Relaxed structures: amorphous Si81Ti19 oxide

A learned potential made each cell by melting and quenching, and DFT then relaxed it at 0 K.

A cell of the glass, with its volume free (O66Si27Ti6), relaxed in r2SCAN+rVV10:
99
Lattice="11.205 0 0 0 11.205 0 0 0 11.205" pbc="T T T"
O 1.458 1.441 0.044
O 10.065 0.639 0.138
O 9.106 7.666 0.051
O 9.308 3.114 0.397
O 2.682 6.727 0.59
Si 6.737 10.611 0.732
O 3.476 3.261 0.846
O 0.708 10.295 0.915
Ti 10.695 4.044 1.067
Si 5.057 3.582 1.15
O 8.038 9.767 1.152
O 9.719 5.533 1.251
O 6.954 7.259 1.357
Si 8.298 8.194 1.37
Ti 2.372 10.041 1.508
O 5.431 5.002 1.867
Si 2.972 7.08 2.138
O 5.999 11.143 2.064
O 5.611 2.487 2.156
Si 5.901 6.493 2.296
O 4.549 7.378 2.375
O 2.242 8.487 2.418
O 2.917 0.1 2.669
O 11.18 3.667 2.764
O 8.937 8.134 2.868
Si 6.01 1.22 3.042
O 2.496 5.843 3.075
O 7.468 1.508 3.682
O 6.623 6.498 3.76
O 2.875 3.376 4.122
O 6.351 9.286 4.077
Si 3.504 0.141 4.176
O 4.916 0.958 4.201
Si 10.792 3.805 4.343
Si 3.054 4.977 4.331
Ti 8.05 8.76 4.35
O 10.004 0.9 4.364
O 9.231 3.375 4.473
Si 8.705 1.857 4.641
O 4.588 5.257 4.602
O 3.785 9.829 4.7
O 10.93 5.319 4.916
O 2.43 0.936 5.091
Si 5.748 6.241 5.115
O 0.085 9.818 5.056
O 0.573 2.861 5.243
Si 5.188 9.206 5.229
Si 2.165 2.515 5.314
O 8.746 10.124 5.328
Si 10.168 10.916 5.454
O 1.046 7.539 5.627
O 5.066 7.629 5.645
O 2.236 5.322 5.677
O 7.893 7.667 5.786
Si 0.798 5.983 5.946
O 6.585 5.361 6.144
O 8.364 1.554 6.182
Si 0.395 8.817 6.312
O 5.658 10.146 6.439
O 2.78 2.932 6.774
O 10.605 0.165 6.98
O 10.228 8.415 7.126
Ti 8.483 8.009 7.429
O 1.313 9.63 7.384
O 0.34 5.861 7.485
O 7.712 3.52 7.633
Si 7.202 5.049 7.584
Si 7.91 1.909 7.683
Si 6.234 10.48 7.904
O 6.712 0.838 7.975
O 1.736 0.992 7.98
O 8.231 6.263 7.979
Si 0.668 11.009 7.97
Si 2.083 2.545 8.183
O 7.426 9.368 8.167
O 0.755 3.445 8.465
O 5.991 5.049 8.651
O 8.953 1.726 8.921
O 4.954 10.348 8.907
Ti 0.69 5.15 9.105
O 2.377 5.874 9.412
O 2.953 2.778 9.546
O 0.302 10.803 9.527
O 3.884 8.104 9.791
O 10.316 5.577 9.981
Si 6.144 5.053 10.245
Si 4.473 9.552 10.227
Si 3.442 6.651 10.362
O 7.664 5.497 10.63
Ti 8.745 1.621 10.715
O 4.872 5.951 10.686
Si 0.378 0.217 11.018
Si 2.267 2.857 11.033
O 5.896 3.601 10.951
Si 9.146 6.058 11
O 7.212 0.708 11.091
O 1.065 3.989 11.157
O 5.801 9.545 11.163
O 3.323 10.215 11.162

A cell of the glass, with its volume free (O66Si27Ti6), relaxed in r2SCAN+rVV10:
99
Lattice="11.2117 0 0 0 11.2117 0 0 0 11.2117" pbc="T T T"
O 4.953 0.602 0.117
O 4.812 3.344 0.176
O 4.191 6.094 0.275
Si 5.283 10.245 0.343
O 1.602 6.921 0.468
Si 5.65 1.99 0.567
Si 4.479 4.676 1.023
O 7.825 7.752 0.974
O 4.009 9.506 1.009
O 10.909 10.445 1.05
O 10.482 4.41 1.254
O 6.548 10.029 1.329
O 9.119 2.211 1.417
O 0.546 2.074 1.79
Si 0.897 7.308 1.886
O 10.58 7.748 1.89
Si 10.426 2.962 1.997
O 3.186 4.398 1.975
O 5.788 5.098 1.95
Si 7.47 8.906 2.064
O 5.783 1.961 2.17
O 2.477 0.413 2.386
O 1.53 8.735 2.425
Ti 2.913 9.891 2.364
O 8.722 9.628 2.737
Ti 10.57 9.546 2.767
O 1.313 6.11 2.914
Si 1.099 1.074 2.968
Ti 5.633 6.426 3.125
Si 2.678 5.325 3.228
O 6.592 8.052 3.222
O 3.876 6.456 3.422
O 0.1 11.138 3.472
O 10.292 3.105 3.571
Si 5.559 1.967 3.757
O 3.863 9.425 3.804
O 4.044 2.243 4.178
O 6.005 0.528 4.349
O 1.473 1.987 4.263
O 6.41 3.207 4.338
O 2.58 4.397 4.527
O 10.755 8.804 4.532
O 8.596 4.6 4.717
O 6.378 5.858 4.708
Si 2.706 2.808 4.863
Si 9.965 3.77 4.964
Si 7.071 4.408 5.147
O 11.031 4.879 5.419
Ti 6.705 7.907 5.507
Ti 3.472 9.068 5.502
O 7.204 9.64 5.513
O 1.91 8.206 5.604
Si 6.75 11.189 5.677
O 5.002 8.023 5.811
O 7.992 0.952 5.89
Si 0.312 8.509 5.902
O 3.382 10.833 6.006
O 9.884 2.645 6.127
O 2.742 2.677 6.462
O 6.989 4.168 6.718
O 10.877 7.215 6.658
Si 10.917 5.627 6.854
O 5.793 0.086 6.992
Si 9.023 1.548 6.963
O 7.332 7.131 7.014
O 0.349 9.68 7.025
Si 4.245 11.051 7.365
O 9.857 0.335 7.566
O 1.02 5.153 7.649
O 1.154 0.908 7.658
O 9.579 5.097 7.654
Si 2.378 1.922 7.838
O 4.039 9.545 7.985
Si 0.085 10.951 7.966
O 8.297 2.321 8.191
Ti 8.112 4.151 8.161
O 3.678 1.033 8.284
Si 6.868 6.838 8.565
O 5.324 7.311 8.665
O 2.041 3.044 8.943
Si 1.456 4.542 9.064
O 7.034 5.301 9.073
Si 4.532 8.596 9.208
O 7.753 7.732 9.542
O 0.117 10.589 9.545
O 2.59 5.508 9.647
O 3.221 8.056 9.971
O 0.205 4.565 10.058
O 5.492 9.519 10.127
O 9.079 3.543 10.385
O 9.312 0.647 10.569
O 9.516 9.08 10.614
Si 2.868 6.669 10.71
O 9.508 6.251 10.779
Si 8.73 7.696 10.824
Si 10.278 10.512 10.799
Si 10.094 4.756 10.929
O 7.064 2.035 11.015
Si 8.669 2.045 11.08

A cell of the glass, with its volume free (O66Si27Ti6), relaxed in r2SCAN+rVV10:
99
Lattice="11.3253 0 0 0 11.3253 0 0 0 11.3253" pbc="T T T"
O 10.536 7.395 0.208
O 7.783 0.523 0.644
O 7.891 7.21 0.596
Si 4.845 2.487 0.738
O 4.358 4.033 0.778
O 8.278 4.602 0.803
Si 0.599 7.795 0.934
O 0.575 9.416 0.969
Si 10.524 10.26 1.208
O 3.625 1.585 1.341
O 9.149 9.426 1.512
O 6.145 2.261 1.673
O 1.954 5.047 1.821
O 4.564 6.83 1.845
Si 7.496 1.441 1.928
Si 8.174 8.183 1.858
O 8.753 2.437 2.148
O 1.125 2.19 2.179
Si 8.891 4.04 2.201
Ti 3.874 5.134 2.19
O 6.653 8.726 2.182
O 10.445 4.42 2.442
O 0.427 7.335 2.478
O 10.81 11.216 2.481
Si 2.669 1.845 2.603
Ti 0.899 3.951 2.688
Si 5.493 7.75 2.818
O 9.075 7.325 2.943
O 7.373 0.525 3.242
O 5.354 4.452 3.162
O 2.968 3.282 3.345
O 7.997 4.587 3.438
O 2.898 0.645 3.65
O 6.489 6.759 3.614
Si 10.553 7.645 3.551
Si 6.561 5.178 3.864
O 4.531 8.521 3.879
Si 10.789 10.747 4.036
O 3.314 5.705 4.101
O 10.526 9.161 4.059
Si 7.982 0.039 4.641
O 0.91 4.194 4.674
O 7.748 9.759 4.722
O 9.595 0.251 4.754
O 0.852 10.912 4.814
O 10.957 6.773 4.855
Si 2.384 0.022 5.041
Ti 2.938 4.326 5.014
Si 4.3 8.839 5.45
O 6.555 5.227 5.544
O 3.38 10.167 5.512
O 4.418 3.264 5.578
Ti 10.978 5.2 5.644
O 7.182 0.752 5.841
O 8.017 7.411 5.872
O 9.203 4.968 5.954
Si 7.364 8.891 6.015
O 2.294 1.109 6.242
O 5.753 8.915 6.168
Si 7.902 5.854 6.301
O 3.535 7.744 6.381
O 3.315 5.167 6.758
O 6.869 3.161 6.918
Ti 5.258 4.053 6.885
Si 7.315 1.642 7.188
O 0.433 5.245 7.257
O 7.984 9.587 7.344
O 8.918 1.622 7.51
Si 3.624 6.575 7.48
O 7.601 5.836 7.874
Ti 1.903 1.361 7.976
O 1.769 3.126 8.049
O 5.146 6.229 8.029
O 6.224 1.091 8.298
O 0.106 1.014 8.422
O 4.696 3.253 8.4
Si 0.639 4.201 8.497
Si 10.051 1.884 8.644
O 10.56 3.436 8.732
O 3.49 0.956 8.82
O 2.774 6.928 8.803
Si 6.517 6.511 8.871
Si 7.963 9.197 8.91
Si 4.908 1.768 9.027
O 6.756 8.101 9.108
O 0.203 7.242 9.164
O 9.344 8.492 9.326
O 1.225 4.989 9.793
Si 1.553 6.589 9.797
O 7.891 10.54 9.786
O 9.178 1.615 9.985
O 9.203 5.94 10.013
Si 10.132 7.267 9.973
O 6.624 5.686 10.258
O 5.208 1.919 10.601
Si 8.731 0.249 10.716
Si 8.006 5.816 11.127
O 10.187 11.004 11.159
O 1.781 7.196 11.3
